Relaxed structures: R-3m Th3N4(0001) on P-4m2 AlInP2(100) [zincblende (110)]

10 cells of Th3N4(0001) on 6 of AlInP2(100), with [10-10] along [011]; the film is strained by +3.7% and +1.4% in the plane and −2.6% along its normal. The learned potential PET-MAD placed the film on the substrate, for up to three pairs of terminations. DFT then relaxed up to 6 Å on each side of the interface, with the rest of the substrate held and the rest of the film rigid, and the same atoms of each slab alone.

The interface (30 Al, 30 In, 80 N, 60 P and 60 Th atoms), relaxed in r2SCAN+rVV10:
260
Lattice="3.9996 5.688 0 -15.9985 11.3759 0 0 0 50.4" pbc="T T F"
P -2.005 3.938 7.191
P 1.995 3.938 7.191
P -10.004 9.625 7.191
P -6.004 9.625 7.191
P -2.005 9.625 7.191
P -10.004 15.313 7.191
In -4.005 5.266 7.773
In -0.006 5.266 7.773
In -12.005 10.954 7.773
In -8.005 10.954 7.773
In -4.005 10.954 7.773
In -12.005 16.642 7.773
P 0 1.528 9.328
Al -1.999 2.82 9.279
P -8 7.216 9.328
P -4 7.216 9.328
P 0 7.216 9.328
Al -9.998 8.508 9.279
Al -5.999 8.508 9.279
Al -1.999 8.508 9.279
P -11.999 12.904 9.328
P -8 12.904 9.328
Al -13.998 14.196 9.279
Al -9.998 14.196 9.279
P -1.998 4.105 11.322
P 2.001 4.105 11.322
P -9.998 9.793 11.322
P -5.998 9.793 11.322
P -1.999 9.793 11.322
P -9.998 15.481 11.322
In -3.997 5.67 11.369
In 0.002 5.67 11.369
In -11.996 11.358 11.369
In -7.997 11.358 11.369
In -3.997 11.358 11.369
In -11.996 17.046 11.369
P 0 1.55 13.337
Al -2 2.844 13.337
Al 2 2.844 13.337
P -7.999 7.238 13.337
P -4 7.238 13.337
P 0 7.238 13.337
Al -9.999 8.532 13.337
Al -5.999 8.532 13.337
Al -2 8.532 13.337
P -11.999 12.925 13.337
P -7.999 12.925 13.337
Al -9.999 14.22 13.337
In 0 0 15.337
P -2 4.138 15.337
P 2 4.138 15.337
In -7.999 5.688 15.337
In -4 5.688 15.337
In 0 5.688 15.337
P -9.999 9.826 15.337
P -5.999 9.826 15.337
P -2 9.826 15.337
In -11.999 11.376 15.337
In -7.999 11.376 15.337
P -9.999 15.514 15.337
P 0 1.55 17.336
Al -2 2.844 17.336
Al 2 2.844 17.336
P -7.999 7.238 17.336
P -4 7.238 17.336
P 0 7.238 17.336
Al -9.999 8.532 17.336
Al -5.999 8.532 17.336
Al -2 8.532 17.336
P -11.999 12.925 17.336
P -7.999 12.925 17.336
Al -9.999 14.22 17.336
In 0 0 19.336
P -2 4.138 19.336
P 2 4.138 19.336
In -7.999 5.688 19.336
In -4 5.688 19.336
In 0 5.688 19.336
P -9.999 9.826 19.336
P -5.999 9.826 19.336
P -2 9.826 19.336
In -11.999 11.376 19.336
In -7.999 11.376 19.336
P -9.999 15.514 19.336
Al 1.957 2.823 21.322
P -8.003 7.254 21.34
P -3.941 7.263 21.344
Al -10.05 8.475 21.276
Al -5.968 8.519 21.325
Al -1.955 8.576 21.333
Al -10 14.181 21.306
P -0.022 1.502 21.365
Al -1.965 2.896 21.374
P 0.042 7.272 21.38
P -8.036 12.849 21.361
P -12.024 12.92 21.36
P -5.941 4.346 23.21
P -10.146 9.723 23.249
P 1.923 4.061 23.329
P -6.001 9.844 23.296
In -8.113 11.201 23.302
P -9.949 15.443 23.302
In -12.021 16.88 23.274
P -1.891 4.242 23.369
In -8.04 5.766 23.389
In -3.886 5.839 23.449
In -12.026 11.415 23.407
In 0.097 5.837 23.485
Al -10.432 8.428 25.207
Al -1.749 8.915 25.228
Al 1.873 2.693 25.302
Al -1.655 2.918 25.335
Al -6.023 8.676 25.343
Al -9.966 14.123 25.261
P 0.026 1.143 25.389
P -8.118 7.302 25.449
P -3.91 7.447 25.431
P 0.153 7.482 25.524
P -8.135 12.459 25.476
P -12.005 12.873 25.517
N -5.639 4.293 26.736
N -10.72 9.4 26.708
N 1.713 3.627 26.864
N -1.309 3.848 26.922
N -9.915 14.994 26.898
N -6.238 9.335 27.053
Th -5.725 11.471 27.576
Th 0.443 5.459 27.733
Th -6.094 6.39 27.677
Th -12.318 10.78 27.728
Th -12.161 15.371 27.697
Th -8.748 9.536 27.772
Th -3.359 4.155 27.939
Th -0.042 2.09 28.093
Th -3.107 8.6 28.064
Th -9.275 13.1 28.224
N -3.816 10.776 28.541
N -4.034 6.249 28.649
N 2.687 5.809 28.654
N -10.296 11.096 28.878
N -7.46 11.496 29.099
N -8.686 7.847 29.328
N -14.341 11.585 29.354
N -11.409 13.876 29.386
N -1.029 6.075 29.453
N -2.27 2.705 29.612
N 0.995 3.553 29.647
N -1.537 9.484 29.573
N -12.212 8.914 29.668
N -4.947 8.514 30.109
Th -6.796 12.941 30.834
Th -13.643 13.37 30.783
Th 2.619 5.931 30.907
Th -0.412 8.051 30.877
Th -7.072 8.754 30.927
Th -3.637 10.288 30.919
Th -10.104 15.192 30.942
Th -0.898 4.185 30.964
Th -4.082 6.506 30.964
Th -10.492 11.023 31.076
N 0.082 2.13 32.082
N -3.118 4.405 32.082
N 0.482 6.111 32.082
N -6.318 6.68 32.082
N -2.718 8.386 32.082
N -9.517 8.955 32.082
N -5.918 10.662 32.082
N -12.717 11.23 32.082
N -9.117 12.937 32.082
N -12.317 15.212 32.082
Th -2.16 2.351 33.9
Th 1.44 4.058 33.9
Th -5.359 4.627 33.9
Th -1.76 6.333 33.9
Th -8.559 6.902 33.9
Th -4.96 8.608 33.9
Th -11.759 9.177 33.9
Th -8.159 10.883 33.9
Th -14.958 11.452 33.9
Th -11.359 13.159 33.9
N -0.85 4.222 34.423
N 2.749 5.929 34.423
N -4.05 6.497 34.423
N -0.45 8.204 34.423
N -7.25 8.773 34.423
N -3.65 10.479 34.423
N -10.449 11.048 34.423
N -6.85 12.754 34.423
N -13.649 13.323 34.423
N -10.049 15.029 34.423
N -2.175 2.327 36.311
N 1.425 4.034 36.311
N -5.374 4.603 36.311
N -1.775 6.309 36.311
N -8.574 6.878 36.311
N -4.974 8.584 36.311
N -11.774 9.153 36.311
N -8.174 10.859 36.311
N -14.973 11.428 36.311
N -11.374 13.135 36.311
Th -0.865 4.203 36.834
Th 2.735 5.91 36.834
Th -4.065 6.478 36.834
Th -0.465 8.185 36.834
Th -7.264 8.753 36.834
Th -3.665 10.46 36.834
Th -10.464 11.029 36.834
Th -6.864 12.735 36.834
Th -13.664 13.304 36.834
Th -10.064 15.01 36.834
N 0.092 2.134 38.654
N -3.108 4.409 38.654
N 0.492 6.115 38.654
N -6.308 6.684 38.654
N -2.708 8.39 38.654
N -9.507 8.959 38.654
N -5.908 10.665 38.654
N -12.707 11.234 38.654
N -9.107 12.941 38.654
N -12.307 15.216 38.654
Th -2.112 2.398 39.796
Th 1.488 4.104 39.796
Th -5.312 4.673 39.796
Th -1.712 6.38 39.796
Th -8.511 6.948 39.796
Th -4.912 8.655 39.796
Th -11.711 9.223 39.796
Th -8.111 10.93 39.796
Th -14.911 11.499 39.796
Th -11.311 13.205 39.796
N -0.844 4.214 40.96
N 2.756 5.92 40.96
N -4.044 6.489 40.96
N -0.444 8.195 40.96
N -7.243 8.764 40.96
N -3.644 10.471 40.96
N -10.443 11.039 40.96
N -6.843 12.746 40.96
N -13.643 13.315 40.96
N -10.043 15.021 40.96
Th 0.255 2.31 42.774
Th -2.944 4.585 42.774
Th 0.655 6.292 42.774
Th -6.144 6.861 42.774
Th -2.544 8.567 42.774
Th -9.344 9.136 42.774
Th -5.744 10.842 42.774
Th -12.543 11.411 42.774
Th -8.944 13.117 42.774
Th -12.143 15.393 42.774
N -2.055 2.454 43.261
N 1.545 4.16 43.261
N -5.254 4.729 43.261
N -1.655 6.436 43.261
N -8.454 7.004 43.261
N -4.854 8.711 43.261
N -11.654 9.28 43.261
N -8.054 10.986 43.261
N -14.854 11.555 43.261
N -11.254 13.261 43.261

The strained slab of R-3m Th3N4(0001) alone (80 N and 60 Th atoms), relaxed in r2SCAN+rVV10:
140
Lattice="3.9996 5.688 0 -15.9985 11.3759 0 0 0 30.24" pbc="T T F"
N -0.922 4.233 7.44
N 2.675 5.934 7.427
N -4.125 6.505 7.431
N -7.324 8.778 7.426
N -3.726 10.482 7.438
N -6.922 12.765 7.441
N -13.725 13.326 7.437
N -10.125 15.037 7.433
N -0.521 8.216 7.456
N -10.52 11.059 7.457
Th -0.011 2.125 7.901
Th -3.205 4.412 7.913
Th 0.394 6.107 7.908
Th -6.414 6.68 7.899
Th -2.814 8.379 7.9
Th -9.605 8.951 7.909
Th -6.011 10.656 7.901
Th -12.813 11.223 7.901
Th -9.205 12.943 7.914
Th -12.414 15.211 7.9
N -2.198 2.37 9.68
N 1.402 4.078 9.672
N -5.41 4.667 9.686
N -1.817 6.352 9.673
N -8.597 6.922 9.672
N -5.021 8.633 9.675
N -11.815 9.196 9.674
N -8.197 10.902 9.68
N -15.02 11.478 9.675
N -11.41 13.198 9.686
Th -0.887 4.258 10.81
Th 2.724 5.976 10.807
Th -4.093 6.535 10.808
Th -0.493 8.235 10.806
Th -7.275 8.82 10.806
Th -3.679 10.53 10.801
Th -10.493 11.078 10.806
Th -6.886 12.789 10.81
Th -13.679 13.373 10.802
Th -10.092 15.066 10.808
N 0.066 2.19 11.952
N -3.134 4.465 11.952
N 0.466 6.172 11.952
N -6.334 6.74 11.952
N -2.734 8.447 11.952
N -9.534 9.016 11.952
N -5.934 10.722 11.952
N -12.733 11.291 11.952
N -9.133 12.997 11.952
N -12.333 15.273 11.952
Th -2.176 2.412 13.77
Th 1.424 4.118 13.77
Th -5.376 4.687 13.77
Th -1.776 6.394 13.77
Th -8.575 6.962 13.77
Th -4.976 8.669 13.77
Th -11.775 9.238 13.77
Th -8.175 10.944 13.77
Th -14.975 11.513 13.77
Th -11.375 13.219 13.77
N -0.867 4.283 14.292
N 2.733 5.989 14.292
N -4.066 6.558 14.292
N -0.467 8.264 14.292
N -7.266 8.833 14.292
N -3.666 10.539 14.292
N -10.465 11.108 14.292
N -6.866 12.815 14.292
N -13.665 13.383 14.292
N -10.066 15.09 14.292
N -2.191 2.388 16.181
N 1.409 4.094 16.181
N -5.391 4.663 16.181
N -1.791 6.369 16.181
N -8.59 6.938 16.181
N -4.991 8.645 16.181
N -11.79 9.213 16.181
N -8.19 10.92 16.181
N -14.99 11.489 16.181
N -11.39 13.195 16.181
Th -0.881 4.264 16.703
Th 2.719 5.97 16.703
Th -4.081 6.539 16.703
Th -0.481 8.245 16.703
Th -7.281 8.814 16.703
Th -3.681 10.52 16.703
Th -10.48 11.089 16.703
Th -6.881 12.796 16.703
Th -13.68 13.364 16.703
Th -10.08 15.071 16.703
N 0.076 2.194 18.523
N -3.124 4.469 18.523
N 0.476 6.176 18.523
N -6.324 6.744 18.523
N -2.724 8.451 18.523
N -9.524 9.02 18.523
N -5.924 10.726 18.523
N -12.723 11.295 18.523
N -9.124 13.001 18.523
N -12.323 15.276 18.523
Th -2.128 2.458 19.665
Th 1.472 4.165 19.665
Th -5.328 4.734 19.665
Th -1.728 6.44 19.665
Th -8.527 7.009 19.665
Th -4.928 8.715 19.665
Th -11.727 9.284 19.665
Th -8.127 10.99 19.665
Th -14.927 11.559 19.665
Th -11.327 13.266 19.665
N -0.86 4.274 20.829
N 2.74 5.981 20.829
N -4.06 6.55 20.829
N -0.46 8.256 20.829
N -7.26 8.825 20.829
N -3.66 10.531 20.829
N -10.459 11.1 20.829
N -6.86 12.806 20.829
N -13.659 13.375 20.829
N -10.059 15.082 20.829
Th 0.239 2.371 22.643
Th -2.961 4.646 22.643
Th 0.639 6.352 22.643
Th -6.16 6.921 22.643
Th -2.561 8.628 22.643
Th -9.36 9.196 22.643
Th -5.76 10.903 22.643
Th -12.56 11.472 22.643
Th -8.96 13.178 22.643
Th -12.16 15.453 22.643
N -2.071 2.514 23.131
N 1.529 4.221 23.131
N -5.271 4.79 23.131
N -1.671 6.496 23.131
N -8.47 7.065 23.131
N -4.871 8.771 23.131
N -11.67 9.34 23.131
N -8.07 11.046 23.131
N -14.87 11.615 23.131
N -11.27 13.322 23.131

The interface (30 Al, 30 In, 80 N, 60 P and 60 Th atoms), relaxed in r2SCAN+rVV10:
260
Lattice="3.9996 5.688 0 -15.9985 11.3759 0 0 0 50.4" pbc="T T F"
P -0.003 1.447 7.05
P -8.002 7.135 7.05
P -4.002 7.135 7.05
P -0.003 7.135 7.05
P -12.002 12.823 7.05
P -8.002 12.823 7.05
Al -2.002 2.474 7.724
Al -10.001 8.162 7.724
Al -6.002 8.162 7.724
Al -2.002 8.162 7.724
Al -14.001 13.85 7.724
Al -10.001 13.85 7.724
In 0.002 0.021 9.175
In -7.998 5.709 9.175
In -3.998 5.709 9.175
In 0.002 5.709 9.175
In -11.997 11.397 9.175
In -7.998 11.397 9.175
P -2 4.163 9.342
P 2 4.163 9.342
P -9.999 9.851 9.342
P -5.999 9.851 9.342
P -2 9.851 9.342
P -9.999 15.539 9.342
P 0.001 1.526 11.262
Al -1.999 2.829 11.319
P -7.998 7.214 11.262
P -3.999 7.214 11.262
P 0.001 7.214 11.262
Al -9.998 8.517 11.319
Al -5.998 8.517 11.319
Al -1.998 8.517 11.319
P -11.998 12.902 11.262
P -7.998 12.902 11.262
Al -13.997 14.204 11.319
Al -9.998 14.204 11.319
In 0 0 13.291
P -2 4.138 13.291
P 2 4.138 13.291
In -7.999 5.688 13.291
In -4 5.688 13.291
In 0 5.688 13.291
P -9.999 9.826 13.291
P -5.999 9.826 13.291
P -2 9.826 13.291
In -11.999 11.376 13.291
In -7.999 11.376 13.291
P -9.999 15.514 13.291
P 0 1.55 15.291
Al -2 2.844 15.291
Al 2 2.844 15.291
P -7.999 7.238 15.291
P -4 7.238 15.291
P 0 7.238 15.291
Al -9.999 8.532 15.291
Al -5.999 8.532 15.291
Al -2 8.532 15.291
P -11.999 12.925 15.291
P -7.999 12.925 15.291
Al -9.999 14.22 15.291
In 0 0 17.291
P -2 4.138 17.291
P 2 4.138 17.291
In -7.999 5.688 17.291
In -4 5.688 17.291
In 0 5.688 17.291
P -9.999 9.826 17.291
P -5.999 9.826 17.291
P -2 9.826 17.291
In -11.999 11.376 17.291
In -7.999 11.376 17.291
P -9.999 15.514 17.291
P 0 1.55 19.29
Al -2 2.844 19.29
Al 2 2.844 19.29
P -7.999 7.238 19.29
P -4 7.238 19.29
P 0 7.238 19.29
Al -9.999 8.532 19.29
Al -5.999 8.532 19.29
Al -2 8.532 19.29
P -11.999 12.925 19.29
P -7.999 12.925 19.29
Al -9.999 14.22 19.29
P 2.028 4.195 21.231
P -9.987 9.828 21.246
In -4.019 11.283 21.239
In 0.004 0.077 21.345
P -1.983 4.178 21.31
In -4.006 5.691 21.296
P -6.06 9.776 21.311
P -1.982 9.789 21.307
In -11.997 11.354 21.285
In -8.008 11.386 21.286
P -10.034 15.533 21.297
In 0.021 5.752 21.354
Al -9.958 8.52 23.209
P -8.02 13.029 23.221
Al -13.857 14.261 23.187
P 0.054 1.744 23.286
P -8.094 7.06 23.285
P -4.047 7.307 23.268
Al -6.159 8.444 23.299
P -11.963 12.835 23.327
Al -10.062 14.269 23.315
Al -1.983 3.027 23.407
P 0.06 7.296 23.406
Al -1.986 8.541 23.358
P 2.379 4.158 25.09
In -4.314 11.037 25.137
In 0.314 5.514 25.216
In -4.114 5.803 25.239
P -9.846 9.706 25.193
In -11.961 11.057 25.155
In -8.086 11.556 25.202
In 0.212 0.298 25.308
P -6.331 9.539 25.368
P -2.061 9.76 25.363
P -10.07 15.384 25.405
P -1.986 4.217 25.497
N -8.056 12.688 27.139
N 0.669 1.553 27.172
N -4.706 6.664 27.181
N 1.075 6.026 27.273
N -11.782 11.31 27.337
N -4.735 11.288 27.3
Th -3.966 8.832 27.711
Th -7.201 7.096 27.879
Th -10.892 9.059 27.911
Th 2.064 3.64 27.964
Th -10.368 12.992 27.959
Th -1.524 2.019 28.093
Th -14.068 11.188 28.123
Th -4.537 4.523 28.202
Th -6.989 10.902 28.192
Th -0.982 6.109 28.272
N -1.931 8.289 28.504
N -11.617 14.954 28.539
N -2.269 4.169 28.665
N -8.578 8.914 28.653
N -6.431 5.479 29.377
N -5.658 9.051 29.373
N -12.7 9.241 29.505
N 0.464 3.988 29.626
N -9.739 11.455 29.708
N -13.171 12.802 29.707
N 0.446 7.566 29.814
N 3.528 5.968 29.933
N -6.203 12.411 29.929
N -3.185 6.267 30.226
Th -8.78 8.785 30.942
Th -11.595 15.175 30.893
Th -1.829 8.035 30.97
Th -11.838 11.191 30.981
Th 0.907 1.935 31.057
Th -2.314 4.231 31.052
Th 1.388 5.921 31.108
Th -5.285 6.593 31.103
Th -5.04 10.613 31.093
Th -8.289 12.854 31.056
N -1.31 2.187 32.175
N 2.29 3.894 32.175
N -4.509 4.463 32.175
N -0.91 6.169 32.175
N -7.709 6.738 32.175
N -4.109 8.444 32.175
N -10.909 9.013 32.175
N -7.309 10.719 32.175
N -14.109 11.288 32.175
N -10.509 12.995 32.175
Th 0.048 4.116 33.992
Th 3.648 5.822 33.992
Th -3.151 6.391 33.992
Th 0.448 8.097 33.992
Th -6.351 8.666 33.992
Th -2.751 10.372 33.992
Th -9.551 10.941 33.992
Th -5.951 12.648 33.992
Th -12.75 13.216 33.992
Th -9.151 14.923 33.992
N 0.958 2.005 34.515
N -2.242 4.28 34.515
N 1.358 5.986 34.515
N -5.441 6.555 34.515
N -1.842 8.261 34.515
N -8.641 8.83 34.515
N -5.042 10.537 34.515
N -11.841 11.105 34.515
N -8.241 12.812 34.515
N -11.441 15.087 34.515
N 0.033 4.092 36.404
N 3.633 5.798 36.404
N -3.166 6.367 36.404
N 0.433 8.073 36.404
N -6.366 8.642 36.404
N -2.766 10.348 36.404
N -9.566 10.917 36.404
N -5.966 12.623 36.404
N -12.765 13.192 36.404
N -9.166 14.899 36.404
Th 0.943 1.986 36.926
Th -2.257 4.261 36.926
Th 1.343 5.967 36.926
Th -5.456 6.536 36.926
Th -1.857 8.242 36.926
Th -8.656 8.811 36.926
Th -5.056 10.518 36.926
Th -11.856 11.086 36.926
Th -8.256 12.793 36.926
Th -11.456 15.068 36.926
N -1.3 2.191 38.746
N 2.3 3.898 38.746
N -4.5 4.466 38.746
N -0.9 6.173 38.746
N -7.699 6.742 38.746
N -4.1 8.448 38.746
N -10.899 9.017 38.746
N -7.299 10.723 38.746
N -14.099 11.292 38.746
N -10.499 12.998 38.746
Th 0.096 4.162 39.888
Th 3.696 5.869 39.888
Th -3.103 6.437 39.888
Th 0.496 8.144 39.888
Th -6.303 8.713 39.888
Th -2.704 10.419 39.888
Th -9.503 10.988 39.888
Th -5.903 12.694 39.888
Th -12.703 13.263 39.888
Th -9.103 14.969 39.888
N 0.964 1.996 41.052
N -2.236 4.272 41.052
N 1.364 5.978 41.052
N -5.435 6.547 41.052
N -1.836 8.253 41.052
N -8.635 8.822 41.052
N -5.035 10.528 41.052
N -11.834 11.097 41.052
N -8.235 12.804 41.052
N -11.435 15.079 41.052
Th -1.136 2.368 42.866
Th 2.463 4.074 42.866
Th -4.336 4.643 42.866
Th -0.736 6.35 42.866
Th -7.536 6.918 42.866
Th -3.936 8.625 42.866
Th -10.735 9.194 42.866
Th -7.136 10.9 42.866
Th -13.935 11.469 42.866
Th -10.335 13.175 42.866
N -0.247 0.237 43.354
N -3.446 2.512 43.354
N 0.153 4.218 43.354
N -6.646 4.787 43.354
N -3.046 6.493 43.354
N -9.846 7.062 43.354
N -6.246 8.768 43.354
N -13.045 9.337 43.354
N -9.446 11.044 43.354
N -12.645 13.319 43.354
